Relaxed surfaces of KGdCuO3 (C2/m)

Miller indices refer to the conventional cell with roughly a = 12.9 Å, b = 3.9 Å, c = 7.4 Å, beta = 104.7°. A slab's termination, or an adsorbate's site, needn't be the most stable one. Unless it was free, the lattice is the bulk crystal's, which may come from another functional.

A (001) slab (8 Cu, 8 Gd, 8 K and 24 O atoms), relaxed in r2SCAN:
48
Lattice="6.6947 0 0 2.194 7.3421 0 0 0 28.7176" pbc="T T F"
K 4.531 2.65 7.975
K 5.628 6.321 7.975
O 6.744 1.989 9.029
O 7.841 5.66 9.029
Cu 1.867 1.447 9.327
Cu 2.964 5.118 9.327
O 2.431 3.278 9.462
O 3.528 6.949 9.462
O 3.705 0.897 9.837
O 4.802 4.568 9.837
Gd 5.888 0.244 10.293
Gd 6.985 3.915 10.293
Gd 3.686 2.9 11.398
Gd 4.783 6.571 11.398
O 5.838 2.256 11.812
O 6.935 5.927 11.812
Cu 0.951 1.715 12.341
O 1.539 3.539 12.255
Cu 2.048 5.386 12.341
O 2.636 7.21 12.255
O 2.768 1.174 12.704
O 3.865 4.845 12.704
K 5.044 0.493 13.91
K 6.141 4.164 13.91
K 2.748 3.178 14.807
K 3.845 6.849 14.807
O 5.023 2.498 16.014
O 6.12 6.169 16.014
Cu 6.841 1.956 16.377
Cu 7.938 5.627 16.377
O 6.253 0.132 16.463
O 7.35 3.803 16.463
O 1.954 1.415 16.905
O 3.051 5.086 16.905
Gd 4.106 0.771 17.32
Gd 5.203 4.442 17.32
Gd 1.903 3.427 18.425
Gd 3 7.099 18.425
O 4.087 2.774 18.88
O 5.184 6.445 18.88
O 5.361 0.393 19.256
O 6.458 4.064 19.256
Cu 5.924 2.224 19.39
Cu 7.021 5.895 19.39
O 1.048 1.682 19.688
O 2.145 5.353 19.688
K 3.261 1.021 20.742
K 4.358 4.692 20.742

A (001) slab with H2O added as an adsorbate (8 Cu, 8 Gd, 2 H, 8 K and 25 O atoms), relaxed in r2SCAN with the first 36 atoms held:
51
Lattice="6.6947 0 0 2.194 7.3421 0 0 0 28.7176" pbc="T T F"
K 4.531 2.65 6.725
K 5.628 6.321 6.725
O 6.744 1.989 7.779
O 7.841 5.66 7.779
Cu 1.867 1.447 8.077
Cu 2.964 5.118 8.077
O 2.431 3.278 8.212
O 3.528 6.949 8.212
O 3.705 0.897 8.587
O 4.802 4.568 8.587
Gd 5.888 0.244 9.043
Gd 6.985 3.915 9.043
Gd 3.686 2.9 10.148
Gd 4.783 6.571 10.148
O 5.838 2.256 10.562
O 6.935 5.927 10.562
O 1.539 3.539 11.005
O 2.636 7.21 11.005
Cu 0.951 1.715 11.091
Cu 2.048 5.386 11.091
O 2.768 1.174 11.454
O 3.865 4.845 11.454
K 5.044 0.493 12.66
K 6.141 4.164 12.66
K 2.748 3.178 13.557
K 3.845 6.849 13.557
O 5.023 2.498 14.764
O 6.12 6.169 14.764
Cu 6.841 1.956 15.127
Cu 7.938 5.627 15.127
O 6.253 0.132 15.213
O 7.35 3.803 15.213
O 1.954 1.415 15.655
O 3.051 5.086 15.655
Gd 4.106 0.771 16.07
Gd 5.203 4.442 16.07
Gd 3.023 7.094 17.14
Gd 1.909 3.424 17.192
O 4.079 2.771 17.627
O 5.192 6.449 17.584
O 5.381 0.387 17.993
O 6.454 4.067 17.993
Cu 5.904 2.232 18.127
Cu 7.011 5.897 18.108
O 1.025 1.69 18.458
O 2.127 5.359 18.454
K 3.292 0.96 19.585
K 4.404 4.734 19.579
H 0.742 0.583 19.797
H 2.494 6.456 19.802
O 3.022 7.098 20.347
